Relaxed structures: Fm-3m ZrO2(110) on F-43m AlAs(110)

4 cells of ZrO2(110) on 3 of AlAs(110), with [1-10] along [1-1-2]; the film is strained by −3.4% and −3.4% in the plane and +3.0% along its normal. The learned potential PET-MAD placed the film on the substrate, for up to three pairs of terminations. DFT then relaxed up to 6 Å on each side of the interface, with the rest of the substrate held and the rest of the film rigid, and the same atoms of each slab alone.

The strained slab of Fm-3m ZrO2(110) alone (88 O and 44 Zr atoms), relaxed in r2SCAN+rVV10:
132
Lattice="4.0073 5.6672 0 -8.0146 5.6672 0 0 0 32" pbc="T T F"
O 0.608 1.117 6.709
O -1.413 2.546 6.709
O -3.4 3.951 6.709
O 2.611 3.951 6.709
O -5.42 5.379 6.709
O 0.591 5.379 6.709
O -1.396 6.784 6.709
O -3.417 8.213 6.709
Zr -1.405 4.665 6.956
Zr -5.412 7.499 6.956
Zr 0.599 7.499 6.956
Zr -3.409 10.332 6.956
Zr -0.403 1.832 8.435
Zr -4.411 4.665 8.435
Zr 1.6 4.665 8.435
Zr -2.407 7.499 8.435
O 1.614 2.531 8.602
O -0.417 3.966 8.602
O -2.394 5.364 8.602
O 3.617 5.364 8.602
O -4.424 6.8 8.602
O 1.587 6.8 8.602
O -0.39 8.198 8.602
O -2.421 9.633 8.602
O 0.578 1.138 10.448
O -1.386 2.527 10.449
O -3.429 3.972 10.448
O 2.582 3.972 10.448
O -5.394 5.361 10.449
O 0.617 5.361 10.449
O -1.426 6.805 10.448
O -3.39 8.194 10.449
Zr -1.406 4.665 10.509
Zr -5.413 7.499 10.509
Zr 0.598 7.499 10.509
Zr -3.409 10.333 10.509
Zr -0.404 1.832 12.299
O 1.618 2.529 12.3
O -0.422 3.97 12.3
Zr -4.411 4.665 12.299
Zr 1.6 4.665 12.299
O -2.39 5.362 12.3
O 3.621 5.362 12.3
O -4.429 6.803 12.3
O 1.582 6.803 12.3
Zr -2.408 7.499 12.299
O -0.386 8.196 12.3
O -2.425 9.637 12.3
O 0.58 1.136 14.149
O -1.388 2.529 14.15
O -3.427 3.97 14.149
O 2.584 3.97 14.149
Zr -1.406 4.665 14.149
O -5.395 5.362 14.15
O 0.616 5.362 14.15
O -1.424 6.803 14.149
Zr -5.413 7.499 14.149
Zr 0.598 7.499 14.149
O -3.392 8.196 14.15
Zr -3.409 10.333 14.149
Zr -0.404 1.832 15.999
O 1.618 2.529 15.999
O -0.422 3.97 15.999
Zr -4.411 4.665 15.999
Zr 1.6 4.665 15.999
O -2.39 5.362 15.999
O 3.621 5.362 15.999
O -4.429 6.803 15.999
O 1.582 6.803 15.999
Zr -2.408 7.499 15.999
O -0.386 8.196 15.999
O -2.425 9.637 15.999
O 0.58 1.136 17.849
O -1.388 2.529 17.849
O -3.427 3.97 17.849
O 2.584 3.97 17.849
Zr -1.406 4.665 17.848
O -5.395 5.362 17.849
O 0.616 5.362 17.849
O -1.424 6.803 17.849
Zr -5.413 7.499 17.848
Zr 0.598 7.499 17.848
O -3.392 8.196 17.849
Zr -3.409 10.333 17.848
Zr -0.404 1.832 19.698
O 1.618 2.529 19.698
O -0.422 3.97 19.698
Zr -4.411 4.665 19.698
Zr 1.6 4.665 19.698
O -2.39 5.362 19.698
O 3.621 5.362 19.698
O -4.429 6.803 19.698
O 1.582 6.803 19.698
Zr -2.408 7.499 19.698
O -0.386 8.196 19.698
O -2.425 9.637 19.698
O 0.59 1.13 21.538
O -1.381 2.525 21.54
O -3.417 3.964 21.538
O 2.594 3.964 21.538
Zr -1.404 4.664 21.473
O -5.389 5.358 21.54
O 0.622 5.358 21.54
O -1.414 6.797 21.538
Zr -5.412 7.498 21.473
Zr 0.599 7.498 21.473
O -3.385 8.192 21.54
Zr -3.408 10.331 21.473
O 1.605 2.538 23.381
O -0.424 3.973 23.377
O -2.402 5.371 23.381
O 3.609 5.371 23.381
O -4.432 6.807 23.377
O 1.579 6.807 23.377
O -0.398 8.205 23.381
O -2.428 9.64 23.377
Zr -0.408 1.835 23.548
Zr -4.415 4.668 23.548
Zr 1.596 4.668 23.548
Zr -2.411 7.502 23.548
Zr -1.409 4.667 25.019
Zr -5.417 7.5 25.019
Zr 0.594 7.5 25.019
Zr -3.413 10.334 25.019
O 0.611 1.114 25.285
O -1.415 2.545 25.278
O -3.396 3.948 25.285
O 2.615 3.948 25.285
O -5.422 5.379 25.278
O 0.589 5.379 25.278
O -1.393 6.782 25.285
O -3.419 8.212 25.278
